Relaxed crystal structures

PbSnS2 (P4/mmm), relaxed in r2SCAN+rVV10:
{"group": "P4/mmm", "cell": {"a": 4.149, "c": 5.866}, "sites": [["Sn", "1a", 0, 0, 0], ["Pb", "1d", 0.5, 0.5, 0.5], ["S", "1c", 0.5, 0.5, 0], ["S", "1b", 0, 0, 0.5]]}

Sn2SeS (P4/mmm), relaxed in r2SCAN+rVV10:
{"group": "P4/mmm", "cell": {"a": 4.165, "c": 5.889}, "sites": [["Sn", "1a", 0, 0, 0], ["Sn", "1d", 0.5, 0.5, 0.5], ["S", "1c", 0.5, 0.5, 0], ["Se", "1b", 0, 0, 0.5]]}

PbSn2S3 (I4/mmm), relaxed in r2SCAN+rVV10:
{"group": "I4/mmm", "cell": {"a": 4.128, "c": 17.511}, "sites": [["Pb", "2a", 0, 0, 0], ["Sn", "4e", 0, 0, 0.3323], ["S", "2b", 0, 0, 0.5], ["S", "4e", 0, 0, 0.1703]]}

La2SnS (P63/mmc), relaxed in r2SCAN+rVV10:
{"group": "P6_3/mmc", "cell": {"a": 4.13, "c": 16.157}, "sites": [["La", "4f", "1/3", "2/3", 0.1054], ["Sn", "2d", "1/3", "2/3", 0.75], ["S", "2a", 0, 0, 0]]}

PbSn2SeS2 (I4/mmm), relaxed in r2SCAN+rVV10:
{"group": "I4/mmm", "cell": {"a": 4.188, "c": 17.715}, "sites": [["Pb", "2a", 0, 0, 0], ["Sn", "4e", 0, 0, 0.329], ["Se", "2b", 0, 0, 0.5], ["S", "4e", 0, 0, 0.1706]]}
